Relaxed surfaces of CoAlO3 (P21/c)

Miller indices refer to the conventional cell with roughly a = 7.0 Å, b = 4.7 Å, c = 5.1 Å, beta = 95.9°. A slab's termination, or an adsorbate's site, needn't be the most stable one. Unless it was free, the lattice is the bulk crystal's, which may come from another functional.

A (100) slab with H2O added as an adsorbate (16 Al, 16 Co, 2 H and 49 O atoms), relaxed in r2SCAN with the first 24 atoms held:
83
Lattice="4.7493 5.1297 0 -4.7493 5.1297 0 0 0 26.5832" pbc="T T F"
O -0.738 1.727 5.81
O -1.646 4.29 5.809
O 3.103 4.291 5.809
O -0.738 6.857 5.81
Co -0.102 3.423 6.225
Co -2.281 5.987 6.224
Co 2.469 5.987 6.224
Co -0.102 8.553 6.225
O 1.441 2.368 6.842
O -3.823 4.933 6.84
O 0.926 4.933 6.84
O 1.441 7.498 6.842
Al 0.028 1.251 7.475
Al -2.41 3.816 7.475
Al 2.339 3.816 7.475
Al 0.028 6.381 7.475
O -0.753 3.057 7.917
O -1.629 5.622 7.916
O 3.12 5.622 7.916
O -0.753 8.187 7.917
O 0.737 1.364 9.227
O -3.12 3.929 9.227
O 1.629 3.929 9.227
O 0.737 6.494 9.227
Al 0.006 3.147 9.621
Al -2.389 5.712 9.621
Al 2.361 5.712 9.621
Al 0.006 8.277 9.621
O -1.446 2.035 10.268
O -0.936 4.6 10.268
O 3.814 4.6 10.269
O -1.446 7.165 10.267
Co -0.002 0.978 10.981
Co -2.38 3.543 10.98
Co 2.37 3.543 10.98
Co -0.002 6.107 10.98
O 0.708 2.713 11.365
O -3.09 5.278 11.365
O 1.66 5.279 11.365
O 0.709 7.842 11.366
O -0.713 0.985 12.72
O -1.668 3.548 12.718
O 3.085 3.551 12.716
O -0.716 6.114 12.718
Co -0.005 2.72 13.103
Co -2.378 5.284 13.103
Co 2.375 5.288 13.103
Co -0.004 7.85 13.104
O 1.441 1.667 13.81
O -3.82 4.227 13.816
O 0.929 4.229 13.816
O 1.438 6.792 13.821
Al -0.002 0.554 14.475
Al -2.366 3.117 14.463
Al 2.382 3.115 14.455
Al -0.02 5.677 14.461
O -0.745 2.336 14.858
O -1.641 4.897 14.859
O 3.113 4.901 14.851
O -0.746 7.461 14.856
O 1.619 3.219 16.166
O -4.008 5.777 16.172
O 0.742 5.771 16.175
O 1.618 8.333 16.17
Al -0.035 2.43 16.613
Al -2.378 5.011 16.613
Al 2.399 5.007 16.589
Al -0.033 7.576 16.601
O -0.939 3.894 17.243
O -1.451 6.452 17.236
O 3.284 6.459 17.238
O -0.943 9.018 17.222
Co 2.274 2.822 17.844
Co 0.047 0.274 17.906
Co -2.478 2.845 17.863
Co 0.083 5.408 17.864
O 0.724 1.993 18.286
O -3.11 4.534 18.292
O 1.655 4.539 18.298
O 0.718 7.107 18.288
H 3.023 4.933 19.377
O 3.96 5.147 19.641
H -0.399 9.476 20.015

A (100) slab with NH3 added as an adsorbate (16 Al, 16 Co, 3 H, 1 N and 48 O atoms), relaxed in r2SCAN with the first 24 atoms held:
84
Lattice="4.7493 5.1297 0 -4.7493 5.1297 0 0 0 26.5832" pbc="T T F"
O -0.738 1.727 5.81
O -1.646 4.29 5.809
O 3.103 4.291 5.809
O -0.738 6.857 5.81
Co -0.102 3.423 6.225
Co -2.281 5.987 6.224
Co 2.469 5.987 6.224
Co -0.102 8.553 6.225
O 1.441 2.368 6.842
O -3.823 4.933 6.84
O 0.926 4.933 6.84
O 1.441 7.498 6.842
Al 0.028 1.251 7.475
Al -2.41 3.816 7.475
Al 2.339 3.816 7.475
Al 0.028 6.381 7.475
O -0.753 3.057 7.917
O -1.629 5.622 7.916
O 3.12 5.622 7.916
O -0.753 8.187 7.917
O 0.737 1.364 9.227
O -3.12 3.929 9.227
O 1.629 3.929 9.227
O 0.737 6.494 9.227
Al 0.006 3.147 9.622
Al -2.389 5.712 9.621
Al 2.361 5.712 9.621
Al 0.006 8.277 9.621
O -1.446 2.035 10.268
O -0.936 4.6 10.268
O 3.814 4.6 10.269
O -1.446 7.165 10.267
Co -0.002 0.978 10.981
Co -2.38 3.543 10.98
Co 2.37 3.543 10.98
Co -0.002 6.108 10.98
O 0.708 2.713 11.365
O -3.09 5.278 11.365
O 1.66 5.279 11.366
O 0.709 7.842 11.366
O -0.713 0.985 12.72
O -1.667 3.549 12.717
O 3.085 3.552 12.717
O -0.716 6.115 12.718
Co -0.005 2.719 13.103
Co -2.378 5.285 13.102
Co 2.375 5.287 13.105
Co -0.004 7.85 13.104
O 1.442 1.668 13.807
O -3.82 4.227 13.814
O 0.929 4.229 13.816
O 1.438 6.792 13.82
Al -0.001 0.554 14.475
Al -2.366 3.116 14.46
Al 2.381 3.115 14.456
Al -0.018 5.677 14.459
O -0.747 2.334 14.858
O -1.64 4.897 14.856
O 3.113 4.899 14.856
O -0.747 7.462 14.858
O 1.618 3.214 16.168
O -4.009 5.779 16.165
O 0.743 5.772 16.172
O 1.613 8.335 16.167
Al -0.031 2.415 16.613
Al -2.381 5.016 16.603
Al 2.4 5.006 16.598
Al -0.037 7.574 16.604
O -0.938 3.885 17.233
O -1.453 6.452 17.237
O -0.946 9.014 17.24
O 3.287 6.453 17.253
Co 0.056 0.262 17.928
Co -2.475 2.843 17.853
Co 2.271 2.829 17.85
Co 0.077 5.399 17.854
O 0.723 1.988 18.308
O -3.092 4.532 18.29
O 1.631 4.531 18.294
O 0.723 7.1 18.291
H 3.121 5.026 19.626
N 4.138 5.128 19.7
H -0.191 9.414 20.074
H -0.359 0.793 20.276

A (100) slab (16 Al, 16 Co and 48 O atoms), relaxed in r2SCAN with the first 24 atoms held:
80
Lattice="4.7493 5.1297 0 -4.7493 5.1297 0 0 0 26.5832" pbc="T T F"
O -0.738 1.727 5.81
O -1.646 4.29 5.809
O 3.103 4.291 5.809
O -0.738 6.857 5.81
Co -0.102 3.423 6.225
Co -2.281 5.987 6.224
Co 2.469 5.987 6.224
Co -0.102 8.553 6.225
O 1.441 2.368 6.842
O -3.823 4.933 6.84
O 0.926 4.933 6.84
O 1.441 7.498 6.842
Al 0.028 1.251 7.475
Al -2.41 3.816 7.475
Al 2.339 3.816 7.475
Al 0.028 6.381 7.475
O -0.753 3.057 7.917
O -1.629 5.622 7.916
O 3.12 5.622 7.916
O -0.753 8.187 7.917
O 0.737 1.364 9.227
O -3.12 3.929 9.227
O 1.629 3.929 9.227
O 0.737 6.494 9.227
Al 0.006 3.147 9.621
Al -2.389 5.712 9.621
Al 2.361 5.712 9.621
Al 0.006 8.277 9.621
O -1.446 2.035 10.267
O -0.936 4.6 10.268
O 3.814 4.6 10.269
O -1.446 7.165 10.267
Co -0.002 0.978 10.98
Co -2.38 3.543 10.98
Co 2.369 3.543 10.98
Co -0.002 6.108 10.98
O 0.708 2.713 11.365
O -3.09 5.278 11.365
O 1.66 5.278 11.366
O 0.708 7.843 11.366
O -0.716 0.986 12.718
O -1.667 3.55 12.718
O 3.082 3.55 12.718
O -0.715 6.115 12.718
Co -0.005 2.721 13.103
Co -2.377 5.285 13.103
Co 2.373 5.286 13.103
Co -0.005 7.85 13.104
O 1.439 1.664 13.816
O -3.821 4.228 13.815
O 0.928 4.229 13.815
O 1.439 6.793 13.817
Al -0.014 0.551 14.462
Al -2.368 3.116 14.462
Al 2.382 3.116 14.462
Al -0.014 5.68 14.462
O -0.744 2.334 14.857
O -1.637 4.898 14.856
O 3.113 4.899 14.857
O -0.744 7.464 14.857
O 1.621 3.206 16.167
O -4.005 5.768 16.165
O 0.744 5.769 16.166
O 1.622 8.335 16.167
Al -0.036 2.446 16.61
Al -2.348 5.012 16.61
Al 2.402 5.012 16.609
Al -0.036 7.576 16.61
O -0.934 3.895 17.245
O -1.449 6.459 17.242
O 3.301 6.459 17.241
O -0.934 9.025 17.245
Co 0.094 0.274 17.857
Co -2.476 2.841 17.86
Co 2.273 2.841 17.86
Co 0.094 5.404 17.859
O 0.73 1.97 18.273
O -3.112 4.537 18.275
O 1.638 4.537 18.275
O 0.73 7.101 18.274
